Relaxed surfaces of Be7Pd9Al2 (Cmmm)

Miller indices refer to the conventional cell with roughly a = 4.1 Å, b = 36.7 Å, c = 2.8 Å. A slab's termination, or an adsorbate's site, needn't be the most stable one. Unless it was free, the lattice is the bulk crystal's, which may come from another functional.

A (010) slab (2 Al, 7 Be and 9 Pd atoms), relaxed in RPBE:
18
Lattice="2.9049 0 0 0 4.1401 0 0 0 30.7607" pbc="T T F"
Al 0 0 7.192
Pd 1.452 2.07 7.498
Be 0 2.07 9.439
Pd 1.452 0 9.529
Be 0 0 11.459
Pd 1.452 2.07 11.454
Pd 1.452 0 13.424
Be 0 2.07 13.405
Be 0 0 15.38
Pd 1.452 2.07 15.38
Pd 1.452 0 17.336
Be 0 2.07 17.355
Be 0 0 19.301
Pd 1.452 2.07 19.307
Pd 1.452 0 21.232
Be 0 2.07 21.322
Pd 1.452 2.07 23.263
Al 0 0 23.568

A (010) slab with C added as an adsorbate (4 Al, 14 Be, 1 C and 18 Pd atoms), relaxed in RPBE with the first 28 atoms held:
37
Lattice="2.9049 4.1401 0 -2.9049 4.1401 0 0 0 30.7607" pbc="T T F"
Al 0 0 5.942
Al 0 4.14 5.942
Pd -1.452 2.07 6.248
Pd 1.452 2.07 6.248
Be 0 2.07 8.189
Be 0 6.21 8.189
Pd -1.452 4.14 8.279
Pd 1.452 4.14 8.279
Be 0 0 10.209
Pd -1.452 2.07 10.204
Pd 1.452 2.07 10.204
Be 0 4.14 10.209
Be 0 2.07 12.155
Pd -1.452 4.14 12.174
Pd 1.452 4.14 12.174
Be 0 6.21 12.155
Be 0 0 14.13
Pd -1.452 2.07 14.13
Pd 1.452 2.07 14.13
Be 0 4.14 14.13
Be 0 2.07 16.105
Pd -1.452 4.14 16.086
Pd 1.452 4.14 16.086
Be 0 6.21 16.105
Be 0 0 18.051
Pd -1.452 2.07 18.057
Pd 1.452 2.07 18.057
Be 0 4.14 18.051
Be 0 2.07 20.036
Pd -1.452 4.14 19.965
Pd 1.452 4.14 20.019
Be 0 6.21 20.035
Pd -1.452 2.153 21.954
Pd -1.452 6.127 21.954
Al 0.203 4.139 22.373
Al 2.703 4.139 22.372
C -1.452 4.14 23.241

A (010) slab with CH3 added as an adsorbate (4 Al, 14 Be, 1 C, 3 H and 18 Pd atoms), relaxed in RPBE with the first 28 atoms held:
40
Lattice="2.9049 4.1401 0 -2.9049 4.1401 0 0 0 30.7607" pbc="T T F"
Al 0 0 5.942
Al 0 4.14 5.942
Pd -1.452 2.07 6.248
Pd 1.452 2.07 6.248
Be 0 2.07 8.189
Be 0 6.21 8.189
Pd -1.452 4.14 8.279
Pd 1.452 4.14 8.279
Be 0 0 10.209
Pd -1.452 2.07 10.204
Pd 1.452 2.07 10.204
Be 0 4.14 10.209
Be 0 2.07 12.155
Pd -1.452 4.14 12.174
Pd 1.452 4.14 12.174
Be 0 6.21 12.155
Be 0 0 14.13
Pd -1.452 2.07 14.13
Pd 1.452 2.07 14.13
Be 0 4.14 14.13
Be 0 2.07 16.105
Pd -1.452 4.14 16.086
Pd 1.452 4.14 16.086
Be 0 6.21 16.105
Be 0 0 18.051
Pd -1.452 2.07 18.057
Pd 1.452 2.07 18.057
Be 0 4.14 18.051
Be -0.001 2.092 20.043
Pd -1.472 4.14 19.978
Pd 1.473 4.14 19.979
Be 0 6.187 20.044
Pd 1.449 2.067 21.963
Pd 1.451 6.208 21.963
Al -0.002 4.137 22.209
Al 2.902 4.136 22.911
C 2.899 4.137 24.926
H -1.979 4.581 25.307
H 2.058 4.736 25.306
H -0.094 7.254 25.319

A (010) slab with CH3 added as an adsorbate (4 Al, 14 Be, 1 C, 3 H and 18 Pd atoms), relaxed in RPBE with the first 28 atoms held:
40
Lattice="2.9049 4.1401 0 -2.9049 4.1401 0 0 0 30.7607" pbc="T T F"
Al 0 0 5.942
Al 0 4.14 5.942
Pd -1.452 2.07 6.248
Pd 1.452 2.07 6.248
Be 0 2.07 8.189
Be 0 6.21 8.189
Pd -1.452 4.14 8.279
Pd 1.452 4.14 8.279
Be 0 0 10.209
Pd -1.452 2.07 10.204
Pd 1.452 2.07 10.204
Be 0 4.14 10.209
Be 0 2.07 12.155
Pd -1.452 4.14 12.174
Pd 1.452 4.14 12.174
Be 0 6.21 12.155
Be 0 0 14.13
Pd -1.452 2.07 14.13
Pd 1.452 2.07 14.13
Be 0 4.14 14.13
Be 0 2.07 16.105
Pd -1.452 4.14 16.086
Pd 1.452 4.14 16.086
Be 0 6.21 16.105
Be 0 0 18.051
Pd -1.452 2.07 18.057
Pd 1.452 2.07 18.057
Be 0 4.14 18.051
Pd 1.452 4.141 19.928
Be -0.005 2.07 20.018
Be 0.005 6.21 20.018
Pd -1.452 4.138 20.06
Pd 1.452 2.182 21.939
Pd 1.452 6.099 21.956
Al -2.79 4.14 22.479
Al -0.115 4.14 22.479
C -1.452 4.028 24.383
H -1.452 3.024 24.82
H -2.314 4.592 24.786
H -0.591 4.592 24.786

A (010) slab (4 Al, 14 Be and 18 Pd atoms), relaxed in RPBE with the first 28 atoms held:
36
Lattice="2.9049 4.1401 0 -2.9049 4.1401 0 0 0 30.7607" pbc="T T F"
Al 0 0 5.942
Al 0 4.14 5.942
Pd -1.452 2.07 6.248
Pd 1.452 2.07 6.248
Be 0 2.07 8.189
Be 0 6.21 8.189
Pd -1.452 4.14 8.279
Pd 1.452 4.14 8.279
Be 0 0 10.209
Pd -1.452 2.07 10.204
Pd 1.452 2.07 10.204
Be 0 4.14 10.209
Be 0 2.07 12.155
Pd -1.452 4.14 12.174
Pd 1.452 4.14 12.174
Be 0 6.21 12.155
Be 0 0 14.13
Pd -1.452 2.07 14.13
Pd 1.452 2.07 14.13
Be 0 4.14 14.13
Be 0 2.07 16.105
Pd -1.452 4.14 16.086
Pd 1.452 4.14 16.086
Be 0 6.21 16.105
Be 0 0 18.051
Pd -1.452 2.07 18.057
Pd 1.452 2.07 18.057
Be 0 4.14 18.051
Pd -1.453 4.14 19.984
Pd 1.452 4.14 19.984
Be 0 2.07 20.063
Be 0 6.21 20.063
Pd -1.453 2.07 22.01
Pd 1.452 2.07 22.01
Al 0 0 22.317
Al 0 4.14 22.316
